Relaxed surfaces of CsSm2CuSe4 (Cmcm)

Miller indices refer to the conventional cell with roughly a = 4.2 Å, b = 14.6 Å, c = 14.5 Å. A slab's termination, or an adsorbate's site, needn't be the most stable one. Unless it was free, the lattice is the bulk crystal's, which may come from another functional.

A (130) slab (8 Cs, 8 Cu, 32 Se and 16 Sm atoms), relaxed in r2SCAN+rVV10:
64
Lattice="9.6587 0 0 0 14.5118 0 0 0 29.1187" pbc="T T F"
Cs 5.737 10.884 8.568
Se 2.889 8.736 8.914
Cu 1.85 10.884 8.87
Se 2.889 13.032 8.914
Se 9.15 10.884 8.973
Sm 0.194 8.212 9.751
Sm 0.194 13.555 9.751
Se 6.966 7.305 9.944
Se 6.966 14.462 9.944
Sm 4.142 0.77 10.242
Se 4.568 3.628 10.221
Sm 4.142 6.486 10.242
Cs 8.098 3.628 10.416
Se 1.345 1.591 10.468
Se 1.345 5.665 10.468
Cu 2.387 3.628 11.376
Cu 8.812 10.884 11.42
Cs 3.114 10.884 11.952
Se 6.464 10.884 12.113
Se 0.234 8.92 12.431
Se 0.234 12.848 12.431
Sm 7.092 8.167 12.709
Sm 7.092 13.6 12.709
Se 4.215 -0.001 12.989
Se 4.215 7.257 12.989
Sm 1.343 0.941 13.248
Sm 1.343 6.315 13.248
Se 8.264 1.63 13.596
Se 8.264 5.625 13.596
Cs 5.415 3.628 13.717
Se 2.02 3.628 13.819
Cu 9.314 3.628 14.563
Cu 6.04 10.884 14.556
Se 3.675 10.884 15.3
Cs 0.281 10.884 15.401
Se 7.09 8.886 15.523
Se 7.09 12.881 15.523
Sm 4.353 8.197 15.871
Sm 4.353 13.571 15.871
Se 1.48 0.001 16.129
Se 1.48 7.255 16.129
Sm 8.262 0.912 16.41
Sm 8.262 6.344 16.41
Se 5.461 1.664 16.687
Se 5.461 5.592 16.687
Se 8.89 3.628 17.006
Cs 2.582 3.628 17.167
Cu 6.542 3.628 17.699
Cu 3.308 10.884 17.743
Se 4.351 8.847 18.651
Cs 7.256 10.884 18.703
Se 4.351 12.921 18.651
Sm 1.553 8.026 18.877
Se 1.127 10.884 18.898
Sm 1.553 13.741 18.877
Se 8.388 0.049 19.174
Se 8.388 7.206 19.174
Sm 5.501 0.956 19.368
Sm 5.501 6.3 19.368
Se 6.204 3.628 20.146
Se 2.806 1.48 20.205
Cu 3.845 3.628 20.249
Se 2.806 5.776 20.205
Cs 9.617 3.628 20.551

A (130) slab (8 Cs, 8 Cu, 32 Se and 16 Sm atoms), relaxed in r2SCAN+rVV10 with the first 24 atoms held:
64
Lattice="9.6587 0 0 0 14.5118 0 0 0 28.9366" pbc="T T F"
Se 1.485 0 12.216
Se 1.485 7.256 12.216
Sm 8.285 0.892 12.525
Sm 8.285 6.364 12.525
Se 5.524 1.595 12.917
Se 5.524 5.661 12.917
Se 8.911 3.628 13.061
Cs 2.669 3.628 13.229
Cu 6.57 3.628 13.813
Cu 3.335 10.884 13.8
Cs 7.237 10.884 14.384
Se 0.994 10.884 14.553
Se 4.381 8.851 14.696
Se 4.381 12.917 14.696
Sm 1.62 8.148 15.089
Sm 1.62 13.62 15.089
Se 8.42 0 15.397
Se 8.42 7.256 15.397
Sm 5.561 0.892 15.706
Sm 5.561 6.364 15.706
Se 2.799 1.595 16.098
Se 2.799 5.661 16.098
Se 6.187 3.628 16.242
Cs 9.603 3.628 16.411
Se 0.041 8.372 7.955
Se 0.041 13.396 7.955
Se 6.37 10.884 8.275
Sm 7.079 8.21 8.868
Sm 7.079 13.558 8.868
Se 4.25 0.109 9.222
Se 4.25 7.147 9.222
Sm 1.384 0.801 9.406
Sm 1.384 6.455 9.406
Se 1.831 3.628 9.567
Cs 5.338 3.628 9.673
Se 8.235 1.619 9.824
Se 8.235 5.637 9.824
Cs 0.432 10.884 10.471
Cu 9.322 3.628 10.635
Cu 6.057 10.884 10.616
Se 3.729 10.884 11.393
Se 7.18 8.901 11.607
Se 7.18 12.867 11.607
Sm 4.365 8.149 11.842
Sm 4.365 13.618 11.842
Cu 0.755 10.884 16.926
Cu 3.87 3.628 17.044
Cs 4.567 10.884 17.639
Se 8.101 10.884 17.881
Se 1.628 8.848 17.993
Se 1.628 12.92 17.993
Sm 8.484 7.932 18.138
Sm 8.484 13.835 18.138
Se 5.692 0.015 18.535
Se 5.692 7.241 18.535
Sm 2.845 0.944 18.737
Sm 2.845 6.311 18.737
Se 0.122 1.475 19.549
Se 3.513 3.628 19.507
Se 0.122 5.781 19.549
Cu 1.15 3.628 19.564
Cs 6.924 3.628 19.761
Cu 7.608 10.884 20.109
Cs 1.276 10.884 20.825

A (001) slab (2 Cs, 2 Cu, 8 Se and 4 Sm atoms), relaxed in r2SCAN+rVV10 with the first 6 atoms held:
16
Lattice="4.1884 0 0 2.0942 7.3361 0 0 0 28.859" pbc="T T F"
Se 0 0 11.818
Sm 4.188 5.365 12.71
Se 2.094 3.523 13.413
Cs 4.188 1.558 15.446
Cu 2.094 4.901 15.446
Se 4.188 6.189 15.446
Se 2.094 1.173 8.089
Cs 2.094 5.694 8.062
Cu 4.188 2.077 8.607
Se 4.188 3.861 10.211
Sm 2.094 1.957 10.909
Se 2.094 3.545 17.431
Sm 4.188 5.388 18.281
Se 4.188 0.018 19.056
Sm 2.094 2.092 19.752
Se 4.188 3.709 20.687

A (131) slab (8 Cs, 8 Cu, 32 Se and 16 Sm atoms), relaxed in r2SCAN+rVV10 with the first 23 atoms held:
64
Lattice="9.6587 0 0 2.7244 14.8564 0 0 0 29.0661" pbc="T T F"
Sm 1.351 4.788 12.191
Cs 5.393 1.964 12.294
Se 8.248 4.017 12.424
Se 9.83 11.405 12.608
Cu 9.295 1.839 12.865
Sm 7.069 12.008 13.142
Se 4.21 12.813 13.635
Sm 11.009 13.618 14.127
Cu 6.059 8.93 14.405
Se 8.248 14.221 14.661
Se 7.106 6.752 14.845
Cs 9.961 8.805 14.976
Sm 4.345 5.981 15.078
Se 3.719 8.769 15.14
Se 8.911 1.319 15.237
Se 1.485 5.044 15.188
Sm 8.285 4.107 15.299
Cs 2.669 1.283 15.401
Se 5.524 3.336 15.532
Se 7.106 10.723 15.716
Cu 6.57 1.158 15.972
Sm 4.345 11.326 16.25
Se 11.144 12.132 16.742
Se 2.857 8.145 8.352
Cs 5.707 10.256 8.503
Se 4.662 2.981 8.807
Cu 11.462 10.222 8.776
Se 9.105 10.195 8.885
Cs 8.101 2.857 8.959
Se 6.991 6.508 9.097
Sm 9.854 7.42 9.07
Sm 4.174 5.658 9.245
Se 1.321 4.806 9.327
Se 2.852 12.305 9.255
Cu 2.701 2.948 10.012
Sm 9.798 12.65 10.165
Se 6.936 13.432 10.63
Sm 4.153 14.085 11.089
Cu 8.773 9.635 11.266
Se 8.296 0.06 11.512
Se 9.885 7.497 11.839
Cs 3.091 9.527 11.83
Se 1.939 1.929 11.994
Sm 7.093 6.685 11.975
Se 6.446 9.469 12.001
Se 4.2 5.781 12.13
Sm 8.265 12.955 17.273
Cu 3.247 8.149 17.442
Se 5.452 13.608 17.854
Sm 1.59 5.233 18.041
Se 4.38 6.059 17.96
Se 8.43 4.366 18.191
Sm 5.562 3.462 18.268
Cs 7.309 8.003 18.306
Se 6.241 0.665 18.376
Cu 3.912 0.731 18.505
Se 10.77 7.994 18.578
Se 4.374 9.898 18.73
Se 2.845 2.779 18.947
Cs 9.59 0.705 19.006
Sm 11.228 10.769 19.285
Se 8.376 11.413 19.704
Sm 5.475 11.952 20.085
Se 2.956 12.468 21.048

A (110) slab (6 Cs, 6 Cu, 24 Se and 12 Sm atoms), relaxed in r2SCAN+rVV10:
48
Lattice="7.6292 0 0 0 14.5118 0 0 0 27.8331" pbc="T T F"
Se 1.032 10.884 8.09
Se 2.843 1.469 8.649
Se 2.843 5.786 8.649
Sm 1.28 8.121 8.851
Sm 1.28 13.646 8.851
Cs 5.11 10.884 9.212
Cu 3.476 3.628 9.482
Cs 0.108 3.628 9.796
Se 6.555 7.368 10.041
Se 6.555 14.4 10.041
Cu 1.236 10.884 10.547
Se 2.608 8.917 11.102
Se 2.608 12.851 11.102
Sm 4.025 0.893 11.199
Sm 4.025 6.363 11.199
Se 4.715 3.628 11.499
Se 7.01 10.884 12.202
Sm 0.151 8.158 12.62
Sm 0.151 13.609 12.62
Se 1.643 1.622 12.726
Se 1.643 5.634 12.726
Cu 2.924 3.628 13.294
Cs 3.888 10.884 13.659
Se 5.33 0 13.917
Se 5.33 7.256 13.917
Cs 6.771 3.628 14.174
Cu 0.106 10.884 14.539
Se 1.387 8.878 15.107
Se 1.387 12.89 15.107
Sm 2.879 0.903 15.214
Sm 2.879 6.353 15.214
Se 3.649 3.628 15.631
Se 5.944 10.884 16.334
Sm 6.634 8.149 16.634
Sm 6.634 13.619 16.634
Se 0.422 1.661 16.732
Se 0.422 5.595 16.732
Cu 1.795 3.628 17.286
Se 4.105 0.112 17.792
Se 4.105 7.144 17.792
Cs 2.922 10.884 18.037
Cu 7.183 10.884 18.351
Cs 5.549 3.628 18.621
Sm 1.75 0.866 18.983
Sm 1.75 6.39 18.983
Se 0.187 8.725 19.184
Se 0.187 13.042 19.184
Se 1.999 3.628 19.743
